Relaxed structures: Im-3m Li(110) on P63mc MoN(11-20)

13 cells of Li(110) on 2 of MoN(11-20), with [1-13] along [0001]; the film is strained by +3.5% and −2.5% in the plane and +0.7% along its normal. The learned potential PET-MAD placed the film on the substrate, for up to three pairs of terminations. DFT then relaxed up to 6 Å on each side of the interface, with the rest of the substrate held and the rest of the film rigid, and the same atoms of each slab alone.

The interface (Li65Mo80N80), relaxed in r2SCAN+rVV10:
225
Lattice="5.6371 0 0 0 19.8608 0 0 0 38.4" pbc="T T F"
N 4.188 1.51 7.178
N 1.422 3.438 7.175
N 4.241 6.485 7.175
N 1.374 8.415 7.176
N 4.188 11.44 7.178
N 1.422 13.369 7.175
N 4.241 16.415 7.175
N 1.374 18.345 7.176
Mo 2.816 0.001 7.401
Mo 2.813 4.908 7.384
Mo 5.632 5.018 7.384
Mo 2.816 9.931 7.401
Mo 5.632 9.921 7.402
Mo 2.813 14.839 7.384
Mo 5.632 14.948 7.384
Mo 5.632 19.851 7.402
Mo 0.012 2.472 8.27
Mo 2.829 7.449 8.271
Mo 0.012 12.402 8.27
Mo 2.829 17.379 8.271
N 1.403 0.863 8.607
Mo 2.821 2.507 8.641
N 4.281 4.103 8.593
N 1.462 5.819 8.595
Mo 0.002 7.42 8.641
N 4.22 9.058 8.607
N 1.403 10.794 8.607
Mo 2.821 12.437 8.641
N 4.281 14.033 8.593
N 1.462 15.749 8.595
Mo 0.002 17.351 8.641
N 4.22 18.988 8.607
N 4.295 1.666 9.992
N 1.28 3.292 9.989
Mo 2.81 4.859 10.045
Mo 5.629 5.065 10.042
N 4.1 6.632 9.991
N 1.475 8.258 9.99
N 4.295 11.596 9.992
N 1.28 13.223 9.989
Mo 2.81 14.79 10.045
Mo 5.629 14.996 10.042
N 4.1 16.562 9.991
N 1.475 18.188 9.99
Mo 2.832 0.026 10.054
Mo 0.014 9.899 10.05
Mo 2.832 9.956 10.054
Mo 0.014 19.83 10.05
Mo 2.818 2.522 11.304
Mo 5.636 7.405 11.303
Mo 2.818 12.453 11.304
Mo 5.636 17.336 11.303
N 4.256 4.137 11.448
N 1.436 5.791 11.447
N 4.256 14.067 11.448
N 1.436 15.721 11.447
N 1.448 0.816 11.461
Mo 5.636 2.422 11.548
Mo 2.818 7.509 11.548
N 4.27 9.112 11.462
N 1.448 10.746 11.461
Mo 5.636 12.353 11.548
Mo 2.818 17.439 11.548
N 4.27 19.042 11.462
Mo 0.01 0.134 12.889
N 4.097 1.655 12.889
N 1.456 3.312 12.889
Mo 2.793 4.965 12.889
Mo 5.612 4.965 12.889
N 4.275 6.619 12.889
N 1.278 8.275 12.889
Mo 2.828 9.797 12.889
Mo 0.01 10.064 12.889
N 4.097 11.585 12.889
N 1.456 13.242 12.889
Mo 2.793 14.896 12.889
Mo 5.612 14.896 12.889
N 4.275 16.549 12.889
N 1.278 18.206 12.889
Mo 2.828 19.727 12.889
Mo 0.01 2.416 14.206
Mo 2.828 7.515 14.206
Mo 0.01 12.346 14.206
Mo 2.828 17.445 14.206
N 1.456 0.827 14.323
N 4.275 4.138 14.32
N 1.456 5.792 14.32
N 4.275 9.104 14.323
N 1.456 10.757 14.323
N 4.275 14.069 14.32
N 1.456 15.722 14.32
N 4.275 19.034 14.323
Mo 2.828 2.549 14.438
Mo 0.01 7.381 14.438
Mo 2.828 12.48 14.438
Mo 0.01 17.311 14.438
N 4.226 1.648 15.727
N 1.277 3.312 15.742
N 4.095 6.621 15.744
N 1.413 8.285 15.726
N 4.233 11.584 15.734
N 4.096 16.549 15.745
N 1.408 18.21 15.728
Mo 5.621 0.053 15.789
Mo 2.834 4.829 15.789
Mo 0.014 5.106 15.774
Mo 2.801 9.884 15.782
Mo 5.62 9.982 15.774
N 1.277 13.238 15.752
Mo 2.833 14.755 15.781
Mo 0.016 15.031 15.78
Mo 2.802 19.803 15.78
Mo 2.842 2.538 17.092
Mo 0.023 7.396 17.085
Mo 2.846 12.466 17.105
Mo 0.026 17.322 17.096
N 1.481 0.83 17.201
Mo 0.017 2.376 17.193
N 4.318 4.115 17.192
N 1.483 5.823 17.19
Mo 2.837 7.555 17.201
N 4.295 9.105 17.197
N 1.471 10.762 17.197
Mo 0.019 12.308 17.225
N 4.31 14.043 17.195
N 1.495 15.741 17.192
Mo 2.838 17.481 17.201
N 4.292 19.027 17.201
Mo 0.024 0.074 18.598
N 4.127 1.619 18.591
N 1.348 3.345 18.562
Mo 2.84 4.928 18.582
Mo 0.022 5.024 18.621
N 4.181 6.603 18.571
N 1.303 8.307 18.593
Mo 2.846 9.859 18.601
Mo 0.03 10.017 18.603
N 4.132 11.568 18.624
N 1.353 13.254 18.599
Mo 2.847 14.839 18.608
Mo 0.027 14.94 18.6
N 4.169 16.522 18.572
N 1.315 18.233 18.599
Mo 2.844 19.782 18.612
Mo 0.068 2.329 19.797
Mo 2.885 2.7 19.819
Mo 2.885 7.615 19.804
Mo 0.073 17.156 19.838
Mo 2.89 17.544 19.819
Mo 0.067 7.239 19.855
Mo 0.083 12.232 19.862
Mo 2.896 12.646 19.886
N 1.51 10.827 20.043
N 1.493 0.921 20.086
N 4.319 4.058 20.106
N 1.52 5.862 20.128
N 4.305 9.027 20.09
N 4.348 14.004 20.102
N 1.517 15.796 20.105
N 4.327 18.953 20.1
Li 3.415 5.353 21.238
Li 3.232 10.287 21.224
Li 0.515 14.545 21.246
Li 0.595 19.471 21.233
Li 3.348 0.376 21.273
Li 0.543 4.605 21.31
Li 0.478 9.642 21.269
Li 3.376 15.244 21.269
Li 1.419 1.928 22.056
Li 4.232 3.044 22.1
Li 1.549 6.827 22.084
Li 4.26 8.109 22.094
Li 1.514 16.742 22.108
Li 4.334 18.002 22.082
Li 4.355 12.986 22.358
Li 1.523 11.986 22.52
Li 5.077 6.45 24.011
Li 1.632 8.835 23.994
Li 4.408 10.517 24.029
Li 4.828 16.105 23.997
Li 5.194 0.344 24.087
Li 2.581 4.855 24.122
Li 2.02 14.512 24.088
Li 2.131 18.563 24.058
Li 5.627 3.441 24.324
Li 2.677 1.742 24.353
Li 1.23 0.684 26.557
Li 4.266 2.212 26.557
Li 1.664 3.74 26.557
Li 4.699 5.268 26.557
Li 2.098 6.795 26.557
Li 5.133 8.323 26.557
Li 2.531 9.851 26.557
Li 5.566 11.379 26.557
Li 2.965 12.906 26.557
Li 0.363 14.434 26.557
Li 3.398 15.962 26.557
Li 0.797 17.49 26.557
Li 3.832 19.017 26.557
Li 2.755 1.438 28.99
Li 0.153 2.966 28.99
Li 3.188 4.493 28.99
Li 0.587 6.021 28.99
Li 3.622 7.549 28.99
Li 1.02 9.076 28.99
Li 4.056 10.604 28.99
Li 1.454 12.132 28.99
Li 4.489 13.66 28.99
Li 1.888 15.188 28.99
Li 4.923 16.715 28.99
Li 2.321 18.243 28.99
Li 5.357 19.771 28.99
Li 1.234 0.678 31.37
Li 4.269 2.206 31.37
Li 1.667 3.733 31.37
Li 4.703 5.261 31.37
Li 2.101 6.789 31.37
Li 5.136 8.317 31.37
Li 2.535 9.844 31.37
Li 5.57 11.372 31.37
Li 2.968 12.9 31.37
Li 0.367 14.428 31.37
Li 3.402 15.955 31.37
Li 0.8 17.483 31.37
Li 3.836 19.011 31.37

The strained slab of Im-3m Li(110) alone (Li65), relaxed in r2SCAN+rVV10:
65
Lattice="5.6371 0 0 0 19.8608 0 0 0 23.04" pbc="T T F"
Li 1.458 0.259 6.703
Li 4.486 1.761 6.72
Li 1.888 3.307 6.747
Li 4.92 4.807 6.704
Li 2.332 6.339 6.727
Li 5.359 7.854 6.748
Li 2.775 9.389 6.705
Li 0.179 10.912 6.701
Li 3.209 12.431 6.704
Li 0.607 13.977 6.714
Li 3.618 15.492 6.748
Li 4.052 18.565 6.728
Li 1.03 17.058 6.75
Li 2.917 1.096 9.105
Li 0.317 2.627 9.108
Li 3.364 4.16 9.118
Li 0.734 5.697 9.105
Li 3.763 7.231 9.121
Li 1.169 8.793 9.098
Li 4.185 10.308 9.091
Li 1.581 11.854 9.092
Li 4.606 13.356 9.096
Li 2.008 14.884 9.106
Li 5.062 16.398 9.109
Li 2.49 17.911 9.118
Li 5.533 19.435 9.091
Li 1.141 0.782 11.526
Li 4.176 2.31 11.526
Li 1.574 3.838 11.526
Li 4.609 5.365 11.526
Li 2.008 6.893 11.526
Li 5.043 8.421 11.526
Li 2.441 9.949 11.526
Li 5.477 11.476 11.526
Li 2.875 13.004 11.526
Li 0.273 14.532 11.526
Li 3.309 16.06 11.526
Li 0.707 17.587 11.526
Li 3.742 19.115 11.526
Li 5.267 0.008 13.959
Li 2.665 1.535 13.959
Li 0.063 3.063 13.959
Li 3.099 4.591 13.959
Li 0.497 6.119 13.959
Li 3.532 7.646 13.959
Li 0.931 9.174 13.959
Li 3.966 10.702 13.959
Li 1.364 12.23 13.959
Li 4.4 13.758 13.959
Li 1.798 15.285 13.959
Li 4.833 16.813 13.959
Li 2.232 18.341 13.959
Li 1.144 0.776 16.339
Li 4.179 2.303 16.339
Li 1.578 3.831 16.339
Li 4.613 5.359 16.339
Li 2.011 6.887 16.339
Li 5.047 8.414 16.339
Li 2.445 9.942 16.339
Li 5.48 11.47 16.339
Li 2.879 12.998 16.339
Li 0.277 14.525 16.339
Li 3.312 16.053 16.339
Li 0.711 17.581 16.339
Li 3.746 19.109 16.339

The interface (Li65Mo80N80), relaxed in r2SCAN+rVV10:
225
Lattice="5.6371 0 0 0 19.8608 0 0 0 38.4" pbc="T T F"
N 4.244 8.988 6.941
N 4.244 18.918 6.941
N 1.451 5.931 6.971
N 1.451 15.862 6.971
Mo 0.034 7.427 7.099
Mo 2.841 7.53 7.082
Mo 0.034 17.358 7.099
Mo 2.841 17.461 7.082
N 4.201 6.532 8.216
N 4.201 16.462 8.216
N 1.401 8.34 8.278
N 1.401 18.27 8.278
N 4.222 1.556 8.377
N 1.36 3.403 8.361
Mo 2.744 4.979 8.397
Mo 0.107 5.057 8.352
Mo 2.912 9.85 8.383
Mo 5.545 9.87 8.356
N 4.222 11.487 8.377
N 1.36 13.333 8.361
Mo 2.744 14.91 8.397
Mo 0.107 14.987 8.352
Mo 2.912 19.78 8.383
Mo 5.545 19.8 8.356
Mo 2.823 2.545 9.418
Mo 2.823 12.476 9.418
N 1.436 0.856 9.597
N 4.265 4.109 9.601
N 1.436 10.787 9.597
N 4.265 14.04 9.601
N 1.425 5.812 9.736
Mo 5.629 7.415 9.66
N 4.272 9.074 9.737
N 1.425 15.742 9.736
Mo 5.629 17.346 9.66
N 4.272 19.005 9.737
Mo 0.004 2.451 9.768
Mo 2.812 7.473 9.754
Mo 0.004 12.382 9.768
Mo 2.812 17.403 9.754
Mo 0.014 0.14 11.108
N 4.104 1.669 11.119
N 1.484 3.274 11.11
Mo 0.006 4.882 11.1
Mo 2.849 4.931 11.099
N 4.284 6.603 11.117
N 1.295 8.276 11.119
Mo 2.81 9.84 11.135
Mo 0.014 10.07 11.108
N 4.104 11.6 11.119
N 1.484 13.204 11.11
Mo 0.006 14.812 11.1
Mo 2.849 14.861 11.099
N 4.284 16.533 11.117
N 1.295 18.207 11.119
Mo 2.81 19.771 11.135
Mo 0.01 2.416 12.433
Mo 2.828 7.515 12.433
Mo 0.01 12.346 12.433
Mo 2.828 17.445 12.433
N 1.456 0.827 12.55
N 4.275 4.138 12.547
N 1.456 5.792 12.547
N 4.275 9.104 12.55
N 1.456 10.757 12.55
N 4.275 14.069 12.547
N 1.456 15.722 12.547
N 4.275 19.034 12.55
Mo 2.828 2.549 12.664
Mo 0.01 7.381 12.664
Mo 2.828 12.48 12.664
Mo 0.01 17.311 12.664
Mo 2.793 0 13.982
Mo 5.612 0 13.982
N 4.275 1.654 13.982
N 1.278 3.31 13.982
Mo 2.828 4.832 13.982
Mo 0.01 5.099 13.982
N 4.097 6.62 13.982
N 1.456 8.277 13.982
Mo 2.793 9.93 13.982
Mo 5.612 9.93 13.982
N 4.275 11.584 13.982
N 1.278 13.241 13.982
Mo 2.828 14.762 13.982
Mo 0.01 15.029 13.982
N 4.097 16.551 13.982
N 1.456 18.207 13.982
Mo 2.828 2.549 15.299
Mo 0.01 7.381 15.299
Mo 2.828 12.48 15.299
Mo 0.01 17.311 15.299
N 1.456 0.827 15.414
N 4.275 4.138 15.416
N 1.456 5.792 15.416
N 4.275 9.104 15.414
N 1.456 10.757 15.414
N 4.275 14.069 15.416
N 1.456 15.722 15.416
N 4.275 19.034 15.414
Mo 0.01 2.418 15.547
Mo 2.822 7.545 15.517
Mo 2.82 17.473 15.533
Mo 0.01 12.357 15.554
N 4.101 1.649 16.843
Mo 5.622 4.994 16.775
N 4.237 6.612 16.838
Mo 2.813 9.791 16.827
Mo 5.616 14.923 16.775
Mo 2.809 19.724 16.827
Mo 0.012 0.119 16.867
N 1.421 3.298 16.86
Mo 2.812 4.895 16.862
N 1.277 8.271 16.856
Mo 0.014 10.055 16.87
N 4.102 11.583 16.855
N 1.418 13.236 16.868
Mo 2.804 14.847 16.861
N 4.243 16.552 16.853
N 1.27 18.208 16.859
Mo 5.615 2.391 18.205
N 1.431 5.796 18.24
Mo 2.858 7.472 18.233
N 4.273 9.072 18.218
Mo 5.612 12.331 18.213
N 1.413 15.747 18.234
Mo 2.838 17.416 18.233
N 4.245 19.019 18.223
N 1.524 0.841 18.308
N 4.324 4.135 18.27
N 1.518 10.784 18.299
Mo 2.812 12.562 18.343
N 4.322 14.081 18.277
Mo 2.81 2.606 18.353
Mo 0.032 7.398 18.377
Mo 0.018 17.361 18.401
Mo 5.611 0.054 19.503
Mo 2.811 4.841 19.543
Mo 5.624 9.985 19.509
Mo 2.807 14.805 19.533
N 4.154 1.591 19.65
Mo 0.034 5.09 19.682
N 4.15 6.564 19.727
N 1.35 8.307 19.74
Mo 2.868 9.78 19.669
N 4.149 11.509 19.732
Mo 0.024 15.089 19.706
N 4.11 16.533 19.734
N 1.322 3.326 19.771
N 1.294 13.297 19.765
N 1.352 18.249 19.768
Mo 2.877 19.702 19.753
Li 5.335 2.509 20.95
Li 2.474 12.185 20.907
Li 5.268 12.613 20.898
Li 2.629 2.287 21.03
Mo 0.061 7.204 21.003
Mo 2.881 7.682 21.015
Mo 5.616 17.21 21.03
N 1.676 5.874 21.069
N 4.5 9 21.079
N 1.629 15.828 21.057
Mo 2.835 17.631 21.134
N 4.47 19.004 21.082
Li 1.336 14.069 21.79
Li 1.159 4.233 21.945
Li 4.026 10.63 21.93
Li 3.783 5.171 22.084
Li 0.98 9.718 22.078
Li 3.828 15.102 22.084
Li 0.706 19.605 22.086
Li 3.765 0.024 22.664
Li 1.316 16.142 23.043
Li 1.644 6.51 23.077
Li 4.444 8.404 23.106
Li 4.407 17.168 23.922
Li 1.625 1.682 24.138
Li 4.548 3.019 24.109
Li 2.23 11.769 24.088
Li 5.326 13.394 24.155
Li 1.723 18.35 24.269
Li 4.734 6.193 24.415
Li 1.919 8.665 24.427
Li 1.918 4.468 24.732
Li 4.98 10.585 24.683
Li 2.732 14.55 24.689
Li 5.36 1.391 26.82
Li 2.758 2.919 26.82
Li 0.157 4.446 26.82
Li 3.192 5.974 26.82
Li 0.59 7.502 26.82
Li 3.626 9.03 26.82
Li 1.024 10.557 26.82
Li 4.059 12.085 26.82
Li 1.457 13.613 26.82
Li 4.493 15.141 26.82
Li 1.891 16.668 26.82
Li 4.926 18.196 26.82
Li 2.325 19.724 26.82
Li 3.849 0.617 29.253
Li 1.248 2.144 29.253
Li 4.283 3.672 29.253
Li 1.681 5.2 29.253
Li 4.716 6.728 29.253
Li 2.115 8.255 29.253
Li 5.15 9.783 29.253
Li 2.548 11.311 29.253
Li 5.584 12.838 29.253
Li 2.982 14.366 29.253
Li 0.38 15.894 29.253
Li 3.416 17.422 29.253
Li 0.814 18.95 29.253
Li 5.364 1.384 31.633
Li 2.762 2.912 31.633
Li 0.16 4.44 31.633
Li 3.196 5.968 31.633
Li 0.594 7.495 31.633
Li 3.629 9.023 31.633
Li 1.027 10.551 31.633
Li 4.063 12.079 31.633
Li 1.461 13.606 31.633
Li 4.496 15.134 31.633
Li 1.895 16.662 31.633
Li 4.93 18.19 31.633
Li 2.328 19.717 31.633

The interface (Li65Mo80N80), relaxed in r2SCAN+rVV10:
225
Lattice="5.6371 0 0 0 19.8608 0 0 0 38.4" pbc="T T F"
N 1.451 0.957 7.184
N 4.27 3.988 7.195
N 1.453 5.939 7.192
N 4.266 8.97 7.187
N 1.451 10.887 7.184
N 4.27 13.918 7.195
N 1.453 15.869 7.192
N 4.266 18.9 7.187
Mo 0.028 2.392 7.383
Mo 2.852 2.537 7.41
Mo 0.032 7.383 7.41
Mo 2.85 7.53 7.384
Mo 0.028 12.322 7.383
Mo 2.852 12.467 7.41
Mo 0.032 17.314 7.41
Mo 2.85 17.461 7.384
Mo 5.631 0.042 8.481
Mo 2.825 4.908 8.491
Mo 0.007 5.015 8.5
Mo 2.812 9.88 8.48
Mo 5.631 9.973 8.481
Mo 2.825 14.838 8.491
Mo 0.007 14.945 8.5
Mo 2.812 19.811 8.48
N 4.185 1.625 8.624
N 1.34 3.333 8.605
N 4.16 6.589 8.606
N 1.365 8.297 8.624
N 4.185 11.555 8.624
N 1.34 13.263 8.605
N 4.16 16.52 8.606
N 1.365 18.227 8.624
N 1.481 0.824 10.003
Mo 2.813 2.588 10.022
N 4.279 4.144 9.986
N 1.462 5.778 9.984
Mo 5.631 7.337 10.02
N 4.299 9.098 10.004
N 1.481 10.755 10.003
Mo 2.813 12.519 10.022
N 4.279 14.074 9.986
N 1.462 15.708 9.984
Mo 5.631 17.268 10.02
N 4.299 19.028 10.004
Mo 5.635 2.415 10.1
Mo 2.814 7.512 10.103
Mo 5.635 12.345 10.1
Mo 2.814 17.443 10.103
Mo 0.005 0.136 11.429
Mo 2.827 4.908 11.396
Mo 0.008 5.019 11.391
Mo 2.825 9.794 11.431
Mo 0.005 10.066 11.429
Mo 2.827 14.839 11.396
Mo 0.008 14.949 11.391
Mo 2.825 19.724 11.431
N 4.102 1.655 11.456
N 1.415 3.314 11.459
N 4.237 6.616 11.461
N 1.282 8.272 11.454
N 4.102 11.586 11.456
N 1.415 13.245 11.459
N 4.237 16.546 11.461
N 1.282 18.203 11.454
Mo 0.01 2.416 12.764
Mo 2.828 7.515 12.764
Mo 0.01 12.346 12.764
Mo 2.828 17.445 12.764
N 1.456 0.827 12.882
N 4.275 4.138 12.879
N 1.456 5.792 12.879
N 4.275 9.104 12.882
N 1.456 10.757 12.882
N 4.275 14.069 12.879
N 1.456 15.722 12.879
N 4.275 19.034 12.882
Mo 2.828 2.549 12.996
Mo 0.01 7.381 12.996
Mo 2.828 12.48 12.996
Mo 0.01 17.311 12.996
Mo 2.793 0 14.313
Mo 5.612 0 14.313
N 4.275 1.654 14.313
N 1.278 3.31 14.313
Mo 2.828 4.832 14.313
Mo 0.01 5.099 14.313
N 4.097 6.62 14.313
N 1.456 8.277 14.313
Mo 2.793 9.93 14.313
Mo 5.612 9.93 14.313
N 4.275 11.584 14.313
N 1.278 13.241 14.313
Mo 2.828 14.762 14.313
Mo 0.01 15.029 14.313
N 4.097 16.551 14.313
N 1.456 18.207 14.313
N 1.462 0.825 15.736
Mo 2.826 2.577 15.676
N 4.301 4.136 15.721
N 1.484 5.791 15.721
Mo 0.01 7.352 15.676
N 4.28 9.102 15.732
N 1.467 10.753 15.735
Mo 2.827 12.509 15.691
N 4.307 14.065 15.717
N 1.491 15.729 15.717
Mo 0.008 17.284 15.689
N 4.285 19.041 15.739
Mo 0.005 2.394 15.875
Mo 2.826 7.532 15.874
Mo 0.006 12.312 15.867
Mo 2.824 17.483 15.869
Mo 2.798 4.916 17.129
Mo 5.616 5.011 17.127
Mo 2.796 9.827 17.149
Mo 5.615 10.023 17.147
Mo 2.803 14.838 17.117
Mo 5.621 14.958 17.114
Mo 5.614 0.103 17.16
N 4.101 1.659 17.202
N 1.409 3.315 17.195
N 4.228 6.61 17.198
N 1.284 8.268 17.201
N 4.108 11.575 17.198
N 1.393 13.252 17.19
N 4.211 16.547 17.192
N 1.288 18.218 17.201
Mo 2.796 19.768 17.159
Mo 5.615 2.461 18.545
Mo 2.794 7.465 18.548
N 1.485 0.868 18.599
N 4.294 4.141 18.592
N 1.472 5.788 18.59
N 4.31 9.055 18.582
N 1.487 10.799 18.58
Mo 5.617 12.381 18.552
N 4.298 14.056 18.565
N 1.479 15.74 18.566
Mo 2.796 17.418 18.554
N 4.302 19.002 18.599
Mo 2.802 2.57 18.704
Mo 5.618 7.354 18.704
Mo 2.807 12.493 18.673
Mo 5.623 17.301 18.68
Mo 5.541 0.196 19.823
Mo 2.733 9.744 19.791
Mo 5.55 10.111 19.797
Mo 2.768 14.706 19.824
Mo 5.587 15.086 19.828
Mo 2.726 19.68 19.829
Mo 2.763 4.763 19.877
Mo 5.589 5.164 19.883
N 4.146 1.576 20.072
N 1.291 3.363 20.098
N 4.101 6.561 20.123
N 1.332 8.371 20.085
N 4.148 11.494 20.095
N 1.298 13.311 20.105
N 4.117 16.486 20.102
N 1.32 18.295 20.093
Li 5.197 2.796 21.233
Li 2.31 7.099 21.213
Li 2.345 2.186 21.301
Li 5.107 7.799 21.304
Li 2.234 12.057 21.289
Li 5.118 12.76 21.268
Li 2.319 17.032 21.257
Li 5.083 17.737 21.268
Li 1.363 9.329 22.093
Li 4.114 10.496 22.059
Li 1.355 14.364 22.104
Li 4.179 15.492 22.077
Li 4.102 5.601 22.243
Li 1.276 19.262 22.164
Li 4.125 0.556 22.267
Li 1.292 4.43 22.355
Li 1.075 1.535 24.019
Li 3.965 3.37 23.989
Li 0.91 6.787 24.048
Li 3.617 8.391 24.032
Li 0.544 16.651 24.068
Li 3.494 18.228 24.082
Li 2.805 11.956 24.235
Li 0.245 10.376 24.254
Li 5.572 13.414 24.271
Li 3.019 15.043 24.393
Li 2.25 0.876 26.61
Li 5.285 2.403 26.61
Li 2.684 3.931 26.61
Li 0.082 5.459 26.61
Li 3.117 6.987 26.61
Li 0.516 8.514 26.61
Li 3.551 10.042 26.61
Li 0.949 11.57 26.61
Li 3.985 13.098 26.61
Li 1.383 14.625 26.61
Li 4.418 16.153 26.61
Li 1.817 17.681 26.61
Li 4.852 19.209 26.61
Li 0.74 0.101 29.044
Li 3.775 1.629 29.044
Li 1.173 3.157 29.044
Li 4.208 4.684 29.044
Li 1.607 6.212 29.044
Li 4.642 7.74 29.044
Li 2.04 9.268 29.044
Li 5.076 10.796 29.044
Li 2.474 12.323 29.044
Li 5.509 13.851 29.044
Li 2.908 15.379 29.044
Li 0.306 16.907 29.044
Li 3.341 18.434 29.044
Li 2.254 0.869 31.423
Li 5.289 2.397 31.423
Li 2.687 3.925 31.423
Li 0.086 5.452 31.423
Li 3.121 6.98 31.423
Li 0.519 8.508 31.423
Li 3.555 10.036 31.423
Li 0.953 11.563 31.423
Li 3.988 13.091 31.423
Li 1.387 14.619 31.423
Li 4.422 16.147 31.423
Li 1.82 17.674 31.423
Li 4.856 19.202 31.423
